Relaxed surfaces of TiV5C3 (C2/m)

Miller indices refer to the conventional cell with roughly a = 9.1 Å, b = 6.7 Å, c = 7.5 Å, beta = 115.0°. A slab's termination, or an adsorbate's site, needn't be the most stable one. Unless it was free, the lattice is the bulk crystal's, which may come from another functional.

A (10-1) slab (18 C, 6 Ti and 30 V atoms), relaxed in r2SCAN:
54
Lattice="6.6644 0 0 0 8.9851 0 0 0 24.3067" pbc="T T F"
Ti 0 7.333 7.375
V 0 1.669 7.514
V 0 4.502 7.552
C 0 0.015 8.522
C 3.332 4.48 8.542
C 3.332 1.464 8.674
C 3.332 7.488 8.665
V 2.014 2.979 8.768
V 4.65 2.979 8.768
C 0 3.073 8.802
C 0 5.948 8.812
V 2.016 5.976 8.82
V 4.649 5.976 8.82
V 2.011 8.962 8.923
V 4.653 8.962 8.923
Ti 0 1.475 10.128
V 0 7.517 10.084
V 0 4.487 10.181
Ti 3.332 4.465 10.723
V 3.332 1.494 10.784
V 3.332 7.472 10.785
C 3.332 0.01 12.136
C 0 7.474 12.099
V 1.347 8.974 12.099
V 5.317 8.974 12.099
C 0 1.486 12.153
V 1.347 2.984 12.208
C 3.332 2.962 12.17
V 5.317 2.984 12.208
C 0 4.484 12.207
V 1.344 5.979 12.153
C 3.332 5.979 12.153
V 5.32 5.979 12.153
V 3.332 1.478 13.523
V 3.332 4.485 13.522
Ti 3.332 7.492 13.584
V 0 7.471 14.125
Ti 0 1.498 14.179
V 0 4.44 14.223
V 2.011 2.995 15.384
V 4.653 2.995 15.384
C 0 6.009 15.495
V 2.016 5.981 15.486
V 4.649 5.981 15.486
C 0 8.884 15.504
V 2.014 8.979 15.539
V 4.65 8.979 15.539
C 3.332 1.508 15.633
C 3.332 4.47 15.642
C 0 2.957 15.785
C 3.332 7.477 15.765
V 0 1.304 16.792
V 0 7.456 16.754
Ti 0 4.625 16.931

A (10-1) slab with CO added as an adsorbate (19 C, 1 O, 6 Ti and 30 V atoms), relaxed in r2SCAN with the first 33 atoms held:
56
Lattice="6.6644 0 0 0 8.9851 0 0 0 24.3067" pbc="T T F"
Ti 0 7.333 6.125
V 0 1.669 6.264
V 0 4.502 6.302
C 0 0.015 7.272
C 3.332 4.48 7.292
C 3.332 1.464 7.424
C 3.332 7.488 7.415
V 2.014 2.979 7.518
V 4.65 2.979 7.518
C 0 3.073 7.552
C 0 5.948 7.562
V 2.016 5.976 7.57
V 4.649 5.976 7.57
V 2.011 8.962 7.673
V 4.653 8.962 7.673
V 0 7.517 8.834
Ti 0 1.475 8.878
V 0 4.487 8.931
V 3.332 1.494 9.534
Ti 3.332 4.465 9.473
V 3.332 7.472 9.535
C 0 7.474 10.849
V 1.347 8.974 10.849
V 5.317 8.974 10.849
C 3.332 0.01 10.886
C 0 1.486 10.903
C 3.332 2.962 10.92
V 1.344 5.979 10.903
C 3.332 5.979 10.903
V 5.32 5.979 10.903
V 1.347 2.984 10.958
V 5.317 2.984 10.958
C 0 4.484 10.957
V 3.332 1.476 12.271
V 3.332 4.485 12.269
Ti 3.332 7.497 12.329
Ti -0.001 1.53 12.93
V -0.001 7.43 12.881
V 6.664 4.459 12.973
V 2.009 2.996 14.136
V 4.654 2.996 14.136
V 2.014 5.971 14.188
V 4.649 5.971 14.19
C 6.663 8.889 14.193
V 2.022 8.977 14.238
V 4.641 8.977 14.238
C 0 6.006 14.314
C 3.332 1.513 14.388
C 3.332 4.466 14.389
C 0 2.986 14.55
C 3.331 7.462 14.508
V 0.001 1.224 15.581
V 0.002 7.548 15.566
Ti 0 4.597 15.699
C 0.006 8.949 17.026
O 0.007 7.848 17.592

A (10-1) slab with CO added as an adsorbate (19 C, 1 O, 6 Ti and 30 V atoms), relaxed in r2SCAN with the first 33 atoms held:
56
Lattice="6.6644 0 0 0 8.9851 0 0 0 24.3067" pbc="T T F"
Ti 0 7.333 6.125
V 0 1.669 6.264
V 0 4.502 6.302
C 0 0.015 7.272
C 3.332 4.48 7.292
C 3.332 1.464 7.424
C 3.332 7.488 7.415
V 2.014 2.979 7.518
V 4.65 2.979 7.518
C 0 3.073 7.552
C 0 5.948 7.562
V 2.016 5.976 7.57
V 4.649 5.976 7.57
V 2.011 8.962 7.673
V 4.653 8.962 7.673
V 0 7.517 8.834
Ti 0 1.475 8.878
V 0 4.487 8.931
V 3.332 1.494 9.534
Ti 3.332 4.465 9.473
V 3.332 7.472 9.535
C 0 7.474 10.849
V 1.347 8.974 10.849
V 5.317 8.974 10.849
C 3.332 0.01 10.886
C 0 1.486 10.903
C 3.332 2.962 10.92
V 1.344 5.979 10.903
C 3.332 5.979 10.903
V 5.32 5.979 10.903
V 1.347 2.984 10.958
V 5.317 2.984 10.958
C 0 4.484 10.957
V 3.329 1.477 12.268
V 3.333 4.491 12.288
Ti 3.328 7.489 12.321
Ti 0.001 1.488 12.925
V 0.007 7.503 12.885
V 6.662 4.417 12.969
V 2.005 2.985 14.141
V 4.653 2.989 14.14
V 2.021 5.982 14.189
V 4.641 5.973 14.19
C 6.659 5.973 14.188
V 2.014 8.975 14.234
V 4.65 8.981 14.22
C 0.001 8.907 14.333
C 3.33 1.499 14.369
C 3.327 4.462 14.425
C 6.659 2.958 14.541
C 3.338 7.485 14.491
V 6.66 1.342 15.554
V 6.632 7.32 15.556
Ti 0.028 4.653 15.769
C 0.123 6.257 17.126
O 0.158 5.185 17.748

A (10-1) slab with CTi3V9 beyond the crystal's formula (16 C, 8 Ti and 34 V atoms), relaxed in r2SCAN:
58
Lattice="6.6644 0 0 0 8.9851 0 0 0 25.5779" pbc="T T F"
Ti 6.286 1.534 7.452
V 5.939 7.417 7.693
Ti 3.422 4.447 7.966
V 3.438 1.498 8.084
V 3.506 7.502 8.072
V 6.593 4.497 8.156
V 1.278 0.029 9.213
C 3.281 0.03 9.318
C 3.297 5.965 9.303
C 6.633 1.488 9.393
V 1.325 2.983 9.424
C 3.313 2.969 9.358
V 1.303 5.958 9.423
C 0.013 7.503 9.478
V 5.282 8.974 9.518
V 5.29 2.971 9.594
V 5.274 6.014 9.568
V 3.243 1.49 10.774
V 3.241 4.477 10.752
Ti 3.15 7.498 10.76
V 0.085 4.461 11.262
Ti 0.125 1.445 11.436
V 0.036 7.496 11.447
V 4.663 5.973 12.62
V 4.68 2.966 12.698
C 6.655 5.966 12.695
V 4.684 8.964 12.743
C 3.33 1.476 12.809
C 0 2.972 12.789
C 3.335 4.469 12.769
V 1.981 5.966 12.835
C 3.332 7.465 12.789
V 1.984 2.979 12.88
C 0.009 8.964 12.883
V 2.001 8.956 12.958
Ti 6.54 4.499 14.141
V 6.629 7.434 14.131
V 6.579 1.483 14.316
V 3.423 1.467 14.826
V 3.421 4.454 14.804
Ti 3.514 7.431 14.818
V 1.375 2.974 15.984
V 1.39 8.915 16.01
V 1.382 5.955 16.06
C 6.651 7.427 16.1
C 3.352 2.976 16.22
V 5.339 2.962 16.154
C 0.031 4.457 16.185
V 5.362 8.972 16.155
C 3.383 5.914 16.26
C 3.367 8.965 16.275
V 5.387 5.916 16.365
V 0.071 1.447 17.422
V 3.227 4.446 17.493
V 3.159 7.428 17.506
Ti 3.242 1.497 17.612
V 0.725 7.512 17.885
Ti 0.378 4.41 18.126

A (10-1) slab with Ti2V4 beyond the crystal's formula (18 C, 8 Ti and 34 V atoms), relaxed in r2SCAN:
60
Lattice="6.6644 0 0 0 8.9851 0 0 0 25.5779" pbc="T T F"
Ti 6.367 1.511 7.372
V 6.224 4.46 7.598
V 6.046 7.441 7.568
Ti 3.461 4.446 7.912
V 3.567 7.487 8.038
V 3.476 1.493 8.052
C 3.451 0.023 9.299
C 0.147 1.483 9.33
C 3.444 2.96 9.33
V 5.435 2.998 9.328
C 3.432 5.959 9.283
V 5.448 8.965 9.311
V 5.425 5.954 9.351
C 0.157 7.465 9.398
V 1.448 2.966 9.52
C 0.157 4.474 9.461
V 1.446 8.98 9.46
V 1.447 5.97 9.561
V 3.496 4.469 10.743
V 3.456 1.48 10.761
Ti 3.515 7.486 10.756
Ti 6.599 1.462 11.398
V 6.637 7.485 11.429
V 6.599 4.464 11.452
V 2.026 2.975 12.614
V 2.023 5.965 12.573
V 2.015 8.963 12.657
C 3.36 1.478 12.804
C 0.029 2.973 12.806
C 3.359 4.47 12.776
C 0.029 5.995 12.758
C 3.355 7.465 12.793
C 0.019 8.941 12.813
V 4.696 5.972 12.885
V 4.698 2.971 12.956
V 4.688 8.964 12.961
V 0.196 1.471 14.135
V 0.06 7.451 14.139
Ti 0.184 4.5 14.193
V 3.157 1.482 14.837
V 3.21 4.465 14.817
Ti 3.106 7.446 14.827
V 5.281 2.982 15.993
V 5.278 8.947 16.033
C 6.587 1.484 16.092
V 5.267 5.976 16.058
C 0.002 7.449 16.122
C 3.289 2.986 16.244
C 6.604 4.452 16.235
C 3.259 5.928 16.278
C 3.29 8.974 16.279
V 1.286 0.014 16.366
V 1.292 2.944 16.377
V 1.252 5.919 16.435
V 3.417 4.454 17.514
V 3.49 7.447 17.522
Ti 3.424 1.492 17.645
V 5.928 7.538 17.919
V 0.304 1.4 17.983
Ti 6.262 4.44 18.185

A (10-1) slab with C2Ti4V14 beyond the crystal's formula (14 C, 8 Ti and 34 V atoms), relaxed in r2SCAN:
56
Lattice="6.6644 0 0 0 8.9851 0 0 0 25.5779" pbc="T T F"
Ti 0 1.52 7.528
Ti 3.332 4.424 7.999
V 3.332 1.511 8.127
V 3.332 7.486 8.146
V 0 4.505 8.239
V 0 7.427 8.219
C 3.332 0.026 9.339
C 3.332 5.952 9.314
C 3.332 2.962 9.394
C 0 1.488 9.45
V 1.351 2.972 9.539
V 5.313 2.972 9.539
V 1.341 8.982 9.467
V 5.324 8.982 9.467
V 1.362 5.957 9.597
V 5.302 5.957 9.597
V 3.332 1.465 10.781
V 3.332 4.486 10.762
Ti 3.332 7.482 10.771
V 0 4.461 11.254
V 0 7.476 11.276
Ti 0 1.429 11.463
C 0 6.024 12.692
V 1.971 5.978 12.742
V 4.693 5.978 12.742
C 3.332 1.469 12.81
C 0 2.972 12.789
V 1.981 2.972 12.789
V 4.684 2.972 12.789
C 3.332 4.475 12.768
C 3.332 7.465 12.789
V 1.971 8.952 12.836
V 4.693 8.952 12.836
C 0 8.905 12.885
Ti 0 4.516 14.115
V 0 1.483 14.324
V 0 7.453 14.302
V 3.332 1.458 14.816
V 3.332 4.48 14.797
Ti 3.332 7.447 14.806
V 1.351 2.972 16.039
V 5.313 2.972 16.039
V 1.362 8.973 15.981
V 5.302 8.973 15.981
C 0 4.456 16.128
V 1.341 5.947 16.111
V 5.324 5.947 16.111
C 3.332 2.982 16.184
C 3.332 5.919 16.239
C 3.332 8.978 16.264
V 0 1.44 17.339
V 3.332 7.444 17.432
V 0 7.502 17.359
V 3.332 4.434 17.451
Ti 3.332 1.52 17.579
Ti 0 4.425 18.05

A (10-1) slab with C2Ti8V28 beyond the crystal's formula (26 C, 16 Ti and 68 V atoms), relaxed in r2SCAN:
110
Lattice="8.9851 0 0 0 13.3287 0 0 0 25.5779" pbc="T T F"
Ti 1.499 6.773 7.535
Ti 1.499 13.221 7.535
Ti 4.478 3.332 8.028
Ti 4.419 9.997 8.008
V 1.57 3.332 8.108
V 1.505 9.997 8.136
V 7.339 3.332 8.227
V 7.494 9.997 8.151
V 4.557 0.093 8.273
V 7.363 0.077 8.28
V 4.557 6.571 8.273
V 7.363 6.587 8.28
C 0.041 3.332 9.257
C 5.955 9.997 9.307
V 0.004 1.35 9.43
C 2.974 3.332 9.402
V 0.004 5.314 9.43
C 1.493 6.666 9.449
C 0.022 9.997 9.358
C 2.964 9.997 9.405
C 1.493 13.327 9.449
V 2.975 1.36 9.542
V 2.975 5.304 9.542
V 2.988 8.007 9.541
V 8.974 8 9.472
V 2.988 11.986 9.541
V 8.974 11.993 9.472
V 5.948 1.621 9.587
V 5.948 5.044 9.587
V 5.957 7.987 9.603
V 5.957 12.006 9.603
V 1.462 3.332 10.755
V 4.41 3.332 10.834
Ti 7.545 3.332 10.772
V 1.472 9.997 10.782
V 4.5 9.997 10.762
Ti 7.467 9.997 10.773
V 4.472 0.046 11.255
V 7.477 0.034 11.276
V 4.472 6.618 11.255
V 7.477 6.63 11.276
Ti 1.425 0.001 11.463
Ti 1.425 6.663 11.463
C 6.03 0.016 12.694
V 5.975 1.988 12.722
V 5.975 4.676 12.722
C 6.03 6.648 12.694
V 5.978 8.629 12.745
V 5.978 11.364 12.745
C 2.972 0.003 12.789
V 2.972 1.983 12.789
C 1.474 3.332 12.757
C 4.47 3.332 12.82
C 7.465 3.332 12.789
V 2.972 4.682 12.789
C 2.972 6.661 12.789
V 2.972 8.643 12.789
V 8.952 8.629 12.833
C 1.468 9.997 12.81
C 4.477 9.997 12.768
C 7.465 9.997 12.789
V 2.972 11.35 12.789
V 8.952 11.364 12.833
C 8.899 0.016 12.884
V 8.955 1.988 12.856
V 8.955 4.676 12.856
C 8.899 6.648 12.884
Ti 4.519 0.001 14.115
Ti 4.519 6.663 14.115
V 1.473 0.046 14.323
V 7.453 0.034 14.302
V 1.473 6.618 14.323
V 7.453 6.63 14.302
V 1.535 3.332 14.744
V 4.482 3.332 14.823
Ti 7.385 3.332 14.806
V 1.445 9.997 14.816
V 4.473 9.997 14.796
Ti 7.462 9.997 14.805
V 2.97 1.36 16.036
V 8.982 1.621 15.991
V 8.982 5.044 15.991
V 2.97 5.304 16.036
V 2.956 8.007 16.037
V 8.973 7.987 15.974
V 2.956 11.986 16.037
V 8.973 12.006 15.974
V 5.94 1.35 16.148
V 5.94 5.314 16.148
C 4.451 6.666 16.129
V 5.955 8 16.106
V 5.955 11.993 16.106
C 4.451 13.327 16.129
C 2.971 3.332 16.176
C 2.981 9.997 16.173
C 5.923 9.997 16.22
C 5.903 3.332 16.321
C 8.975 9.997 16.271
V 1.388 0.093 17.305
V 7.567 0.077 17.298
V 1.388 6.571 17.305
V 7.567 6.587 17.298
V 7.59 3.332 17.351
V 4.44 9.997 17.442
V 7.436 9.997 17.427
Ti 1.467 3.332 17.549
V 4.375 3.332 17.47
Ti 1.525 9.997 17.57
Ti 4.446 6.773 18.043
Ti 4.446 13.221 18.043

A (10-1) slab with C2Ti8V28 beyond the crystal's formula (26 C, 16 Ti and 68 V atoms), relaxed in r2SCAN:
110
Lattice="6.6644 0 0 0 17.9701 0 0 0 25.5779" pbc="T T F"
Ti 0 1.443 7.528
Ti 0 10.549 7.546
Ti 3.332 4.435 7.992
V 3.332 1.541 8.107
V 3.332 7.498 8.143
V 3.332 10.526 8.139
Ti 3.332 13.472 8.054
V 0 4.506 8.228
V 0 7.438 8.216
V 3.332 16.311 8.246
V 0 13.576 8.315
V 0 16.291 8.342
C 3.332 0.034 9.275
C 3.332 5.963 9.307
C 3.332 9.023 9.335
C 0 1.48 9.444
C 3.332 2.981 9.384
C 3.332 11.938 9.417
V 1.348 17.955 9.447
V 5.316 17.955 9.447
V 1.347 2.973 9.524
V 5.317 2.973 9.524
V 1.34 8.991 9.462
V 5.325 8.991 9.462
C 0 10.491 9.459
V 1.361 5.963 9.591
V 5.303 5.963 9.591
V 1.357 11.979 9.563
V 5.308 11.979 9.563
V 1.577 14.923 9.606
V 5.087 14.923 9.606
V 3.332 4.495 10.749
V 3.332 1.479 10.751
Ti 3.332 7.489 10.769
V 3.332 10.442 10.793
V 3.332 13.398 10.84
Ti 3.332 16.512 10.772
V 0 4.455 11.25
V 0 7.478 11.274
V 0 13.468 11.265
V 0 16.466 11.284
Ti 0 1.421 11.457
Ti 0 10.416 11.471
C 0 6.025 12.689
V 1.97 5.979 12.738
V 4.694 5.979 12.738
C 0 15.019 12.698
V 1.984 14.96 12.73
V 4.68 14.96 12.73
C 3.332 1.478 12.754
C 0 2.958 12.796
V 1.982 2.982 12.77
V 4.682 2.982 12.77
C 3.332 4.48 12.754
C 3.332 7.465 12.789
V 1.97 8.95 12.84
V 4.694 8.95 12.84
C 3.332 10.449 12.824
V 1.982 11.948 12.808
V 4.682 11.948 12.808
C 0 11.972 12.782
C 3.332 13.452 12.824
C 3.332 16.45 12.789
V 1.984 17.94 12.848
V 4.68 17.94 12.848
C 0 8.904 12.889
C 0 17.881 12.88
Ti 0 4.514 14.107
Ti 0 13.508 14.121
V 0 1.461 14.313
V 0 7.452 14.304
V 0 10.475 14.327
V 0 16.434 14.293
V 3.332 1.532 14.738
V 3.332 4.487 14.785
Ti 3.332 7.441 14.809
V 3.332 10.434 14.829
V 3.332 13.451 14.827
Ti 3.332 16.388 14.806
V 1.577 0.006 15.971
V 5.087 0.006 15.971
V 1.357 2.951 16.015
V 5.308 2.951 16.015
V 1.361 8.967 15.987
V 5.303 8.967 15.987
C 0 4.439 16.119
V 1.34 5.938 16.116
V 5.325 5.938 16.116
V 1.347 11.956 16.054
V 5.317 11.956 16.054
C 0 13.45 16.134
V 1.348 14.945 16.131
V 5.316 14.945 16.131
C 3.332 2.991 16.161
C 3.332 5.907 16.243
C 3.332 11.949 16.193
C 3.332 8.966 16.271
C 3.332 14.896 16.302
V 0 16.609 17.236
V 0 1.354 17.262
V 0 10.424 17.349
V 3.332 16.588 17.332
V 3.332 4.404 17.439
V 3.332 7.432 17.435
V 0 7.492 17.362
Ti 3.332 1.458 17.524
V 3.332 13.388 17.471
Ti 3.332 10.495 17.586
Ti 0 4.381 18.032
Ti 0 13.486 18.049

A (10-1) slab with Ti8V28 beyond the crystal's formula (24 C, 16 Ti and 68 V atoms), relaxed in r2SCAN:
108
Lattice="8.9851 0 0 0 13.3287 0 0 0 25.5779" pbc="T T F"
Ti 1.45 6.691 7.548
Ti 1.45 13.302 7.548
Ti 4.427 9.997 8.02
Ti 4.598 3.332 8.121
V 1.509 9.997 8.139
V 1.375 3.332 8.166
V 7.762 3.332 8.195
V 7.506 9.997 8.154
V 4.585 0.086 8.317
V 7.411 0.16 8.312
V 7.411 6.504 8.312
V 4.585 6.578 8.317
C 2.965 3.332 9.326
C 5.962 9.997 9.314
V 8.973 7.961 9.445
C 0.027 9.997 9.357
C 2.963 9.997 9.408
V 8.973 12.032 9.445
C 1.456 0.065 9.453
V 2.982 1.373 9.546
V 0.036 1.585 9.47
V 0.036 5.08 9.47
V 2.982 5.292 9.546
C 1.456 6.599 9.453
V 2.965 7.998 9.535
V 2.965 11.995 9.535
V 5.975 1.594 9.622
V 5.975 5.071 9.622
V 5.972 7.989 9.606
V 5.972 12.004 9.606
V 1.53 3.332 10.792
V 4.417 3.332 10.816
Ti 7.476 3.332 10.786
V 1.461 9.997 10.779
V 4.493 9.997 10.76
Ti 7.483 9.997 10.771
V 4.472 0.03 11.261
V 7.475 0.045 11.277
V 4.472 6.635 11.261
V 7.475 6.62 11.277
Ti 1.425 -0.001 11.46
Ti 1.425 6.666 11.46
C 6.031 0.02 12.697
V 5.969 1.995 12.749
V 5.969 4.67 12.749
C 6.031 6.645 12.697
V 5.979 8.63 12.743
V 5.979 11.363 12.743
C 2.972 0.003 12.789
V 2.972 1.981 12.789
V 8.96 1.995 12.829
C 1.478 3.332 12.782
C 4.467 3.332 12.796
C 7.465 3.332 12.789
V 2.972 4.683 12.789
V 8.96 4.67 12.829
C 2.972 6.661 12.789
V 2.972 8.642 12.789
V 8.95 8.63 12.835
C 1.465 9.997 12.813
C 4.479 9.997 12.765
C 7.465 9.997 12.789
V 2.972 11.351 12.789
V 8.95 11.363 12.835
C 8.899 0.02 12.88
C 8.899 6.645 12.88
Ti 4.52 -0.001 14.118
Ti 4.52 6.666 14.118
V 1.472 0.03 14.317
V 7.455 0.045 14.301
V 1.472 6.635 14.317
V 7.455 6.62 14.301
V 1.527 3.332 14.762
V 4.415 3.332 14.786
Ti 7.453 3.332 14.792
V 1.451 9.997 14.818
V 4.483 9.997 14.799
Ti 7.447 9.997 14.807
V 2.963 1.373 16.032
V 8.955 1.594 15.956
V 8.955 5.071 15.956
V 2.963 5.292 16.032
V 2.979 7.998 16.043
V 8.958 7.989 15.972
V 2.979 11.995 16.043
V 8.958 12.004 15.972
C 4.488 0.065 16.124
V 5.909 1.585 16.108
V 5.909 5.08 16.108
C 4.488 6.599 16.124
V 5.957 7.961 16.133
V 5.957 12.032 16.133
C 2.982 9.997 16.17
C 5.917 9.997 16.221
C 2.98 3.332 16.251
C 8.968 9.997 16.264
V 1.359 0.086 17.261
V 7.519 0.16 17.266
V 7.519 6.504 17.266
V 1.359 6.578 17.261
V 4.57 3.332 17.412
V 7.168 3.332 17.383
V 4.435 9.997 17.439
V 7.424 9.997 17.424
Ti 1.347 3.332 17.457
Ti 1.518 9.997 17.558
Ti 4.495 6.691 18.03
Ti 4.495 13.302 18.03

A (10-1) slab with Ti2V2 beyond the crystal's formula (18 C, 8 Ti and 32 V atoms), relaxed in r2SCAN:
58
Lattice="6.6644 0 0 0 8.9851 0 0 0 25.5779" pbc="T T F"
Ti 6.009 1.53 7.398
V 5.794 7.746 7.554
Ti 3.514 4.352 7.974
V 3.484 1.457 8.089
V 3.54 7.553 8.07
C 3.366 5.947 9.233
C 0.083 1.521 9.274
C 0.033 4.495 9.312
C 0.089 7.436 9.295
C 3.366 0.02 9.385
C 3.38 2.928 9.396
V 1.382 3.047 9.448
V 1.361 8.98 9.376
V 5.377 3.012 9.52
V 1.367 5.912 9.548
V 5.365 5.972 9.523
V 5.369 8.978 9.466
V 3.337 4.483 10.747
V 3.339 1.483 10.796
Ti 3.334 7.45 10.769
Ti 0.072 1.469 11.367
V 0.077 4.479 11.439
V 0.035 7.467 11.39
V 2.019 5.965 12.747
V 4.715 5.969 12.73
C 3.374 1.475 12.817
C 0.035 2.972 12.789
V 2.022 2.972 12.79
V 4.714 2.972 12.787
C 3.374 4.469 12.761
C 0.033 6.001 12.772
C 3.371 7.465 12.789
C 0.034 8.929 12.805
V 2.019 8.965 12.836
V 4.715 8.96 12.844
V 0.073 1.465 14.138
Ti 0.068 4.475 14.21
V 0.034 7.463 14.188
V 3.341 1.462 14.831
V 3.342 4.462 14.782
Ti 3.339 7.48 14.809
V 1.37 0.032 16.028
V 1.383 2.898 16.127
V 5.379 2.933 16.061
V 5.372 5.952 16.114
V 5.367 8.958 16.058
C 3.382 3.016 16.183
V 1.364 5.949 16.198
C 3.369 5.925 16.193
C 0.036 1.449 16.266
C 0.086 4.423 16.304
C 0.092 7.494 16.282
C 3.368 8.982 16.344
V 3.485 4.487 17.489
V 3.541 7.376 17.508
Ti 3.514 1.591 17.604
V 5.799 7.187 18.024
Ti 6.013 4.418 18.181

A (10-1) slab with Ti2V2 beyond the crystal's formula (36 C, 14 Ti and 62 V atoms), relaxed in r2SCAN:
112
Lattice="8.9851 0 0 0 13.3287 0 0 0 25.5779" pbc="T T F"
Ti 1.734 0 7.531
V 4.258 0 7.752
Ti 4.386 2.951 7.951
Ti 4.386 10.378 7.951
V 1.497 3.08 8.128
V 7.595 3.153 8.134
V 1.497 10.249 8.128
V 7.595 10.176 8.134
C 1.49 6.664 9.045
C 4.484 6.664 9.13
C 5.98 3.323 9.196
C 7.468 6.664 9.171
C 5.98 10.006 9.196
V 2.978 5.331 9.339
V 8.973 5.337 9.279
V 2.978 7.997 9.339
V 8.973 7.991 9.279
C 7.44 0 9.435
C 0.058 3.325 9.379
C 2.961 3.311 9.365
V 5.975 5.344 9.412
V 5.975 7.984 9.412
C 0.058 10.003 9.379
C 2.961 10.017 9.365
C 1.441 0 9.477
V 8.909 1.317 9.547
V 8.909 12.012 9.547
C 4.488 0 9.631
V 5.994 1.327 9.616
V 5.994 12.001 9.616
V 2.97 1.333 9.681
V 2.97 11.996 9.681
V 4.504 3.394 10.71
V 4.504 9.934 10.71
V 1.485 3.363 10.789
Ti 7.471 3.411 10.758
Ti 7.471 9.918 10.758
V 1.485 9.966 10.789
Ti 1.452 6.664 11.237
V 4.466 6.664 11.28
V 7.484 6.664 11.299
Ti 1.439 0 11.521
V 7.474 0 11.543
V 4.471 0 11.569
C 2.982 6.664 12.631
C 6.007 6.664 12.623
V 5.956 1.986 12.725
C 4.467 3.342 12.746
V 5.971 4.675 12.741
C 8.924 6.664 12.672
V 5.971 8.653 12.741
C 4.467 9.986 12.746
V 5.956 11.342 12.725
V 2.983 1.989 12.797
V 8.959 1.989 12.837
C 1.477 3.322 12.831
C 7.465 3.332 12.789
V 2.961 4.675 12.781
V 2.961 8.653 12.781
C 1.477 10.007 12.831
C 7.465 9.997 12.789
V 2.983 11.34 12.797
V 8.959 11.34 12.837
C 2.963 0 12.947
C 6.006 0 12.906
V 8.974 4.678 12.853
V 8.974 8.651 12.853
C 8.922 0 12.955
V 1.474 6.664 14.008
V 7.455 6.664 14.035
Ti 4.506 6.664 14.057
V 1.478 0 14.297
Ti 4.492 0 14.341
V 7.446 0 14.279
V 4.459 3.302 14.789
Ti 7.459 3.253 14.82
V 4.459 10.027 14.789
Ti 7.459 10.075 14.82
V 1.441 3.27 14.867
V 1.441 10.059 14.867
V 2.975 5.331 15.897
C 1.456 6.664 15.946
V 2.975 7.998 15.897
V 6.02 5.347 16.031
V 8.935 5.337 15.962
V 6.02 7.981 16.031
V 8.935 7.992 15.962
C 4.504 6.664 16.101
C 7.489 6.664 16.143
V 2.966 1.333 16.239
V 8.955 1.32 16.165
C 5.887 3.339 16.199
C 2.984 3.353 16.213
C 2.984 9.976 16.213
C 5.887 9.99 16.199
V 2.966 11.996 16.239
V 8.955 12.009 16.165
V 5.956 1.327 16.299
V 5.956 12.002 16.299
C 1.461 0 16.447
C 7.462 0 16.407
C 8.95 3.341 16.382
C 8.95 9.987 16.382
C 4.455 0 16.533
V 7.335 3.511 17.444
V 4.447 3.585 17.45
V 4.447 9.744 17.45
V 7.335 9.817 17.444
Ti 1.559 3.714 17.627
Ti 1.559 9.615 17.627
V 1.687 6.664 17.826
Ti 4.21 6.664 18.047

A (10-1) slab with Ti2 beyond the crystal's formula (18 C, 8 Ti and 30 V atoms), relaxed in r2SCAN:
56
Lattice="6.6644 0 0 0 8.9851 0 0 0 25.5779" pbc="T T F"
Ti 5.592 1.579 7.37
Ti 3.471 4.231 7.985
V 3.337 1.487 8.147
V 3.429 7.727 8.122
C 3.349 5.992 9.07
C 6.655 1.471 9.158
C 6.611 4.507 9.314
C 6.614 7.421 9.318
V 1.28 8.9 9.349
V 1.283 3.032 9.417
C 3.277 0.066 9.483
C 3.282 2.926 9.49
V 5.292 3 9.543
V 1.303 5.955 9.479
V 5.282 8.935 9.474
V 5.314 5.956 9.654
V 3.233 4.538 10.719
V 3.26 1.478 10.844
Ti 3.227 7.417 10.755
Ti 0.046 1.46 11.316
V 0.101 4.478 11.444
V 0.058 7.464 11.427
V 4.683 2.977 12.727
C 3.329 4.467 12.722
V 4.686 5.964 12.655
C 0 2.972 12.789
C 0.006 5.989 12.786
V 1.988 5.973 12.808
C 3.332 7.465 12.789
C 6.659 8.941 12.792
V 4.676 8.957 12.77
C 3.336 1.477 12.855
V 1.981 2.967 12.851
V 1.979 8.965 12.923
V 6.563 1.467 14.133
V 6.606 7.466 14.151
Ti 6.618 4.485 14.261
V 3.405 4.466 14.734
Ti 3.438 7.512 14.823
V 3.431 1.407 14.858
V 1.35 8.973 15.924
V 1.372 2.944 16.035
C 3.382 3.018 16.088
C 3.388 5.879 16.095
V 1.382 5.995 16.103
V 5.362 8.975 16.099
V 5.381 2.912 16.161
V 5.385 6.03 16.229
C 0.054 1.438 16.264
C 0.051 7.509 16.26
C 0.01 4.473 16.419
C 3.315 8.938 16.507
V 3.328 4.458 17.431
V 3.235 7.202 17.455
Ti 3.193 1.713 17.593
Ti 1.072 4.367 18.208

A (10-1) slab with CTiV beyond the crystal's formula (22 C, 8 Ti and 36 V atoms), relaxed in r2SCAN:
66
Lattice="6.6644 0 0 0 8.9851 0 0 0 27.6743" pbc="T T F"
Ti 0 7.373 7.464
C 0 0.041 8.542
C 3.332 4.494 8.586
C 0 5.789 8.648
C 3.332 1.496 8.674
C 3.332 7.489 8.714
V 2.007 3.017 8.926
V 4.658 3.017 8.926
V 1.983 6.015 8.92
V 4.681 6.015 8.92
V 1.987 8.941 8.938
V 4.677 8.941 8.938
Ti 0 1.505 10.004
V 0 4.478 10.118
V 0 7.466 10.137
Ti 3.332 4.48 10.737
V 3.332 1.514 10.754
V 3.332 7.48 10.811
V 1.345 0.008 11.967
V 5.319 0.008 11.967
V 1.343 5.968 12.049
V 5.321 5.968 12.049
C 3.332 0.027 12.149
C 0 1.487 12.064
V 1.34 2.972 12.062
V 5.324 2.972 12.062
C 0 4.474 12.143
C 0 7.484 12.122
C 3.332 2.959 12.204
C 3.332 5.983 12.188
V 3.332 1.479 13.537
V 3.332 4.475 13.527
Ti 3.332 7.511 13.563
Ti 0 1.44 14.112
V 0 4.476 14.147
V 0 7.472 14.137
C 0 2.968 15.486
C 3.332 4.477 15.531
C 0 5.992 15.471
C 0 8.924 15.526
C 3.332 1.467 15.552
V 1.989 2.983 15.625
V 4.675 2.983 15.625
V 1.992 5.979 15.612
V 4.673 5.979 15.612
C 3.332 7.464 15.61
V 1.987 8.943 15.708
V 4.678 8.943 15.708
V 0 1.471 16.864
Ti 0 4.471 16.937
V 0 7.437 16.921
V 3.332 1.485 17.537
V 3.332 4.473 17.557
Ti 3.332 7.446 17.67
V 1.345 0.01 18.736
V 5.319 0.01 18.736
V 1.326 5.933 18.749
V 5.339 5.933 18.749
V 1.349 2.936 18.754
V 5.315 2.936 18.754
C 0 1.462 18.96
C 3.332 3.162 19.026
C 0 7.455 19.001
C 0 4.456 19.088
C 3.332 8.91 19.132
Ti 3.332 1.578 20.21
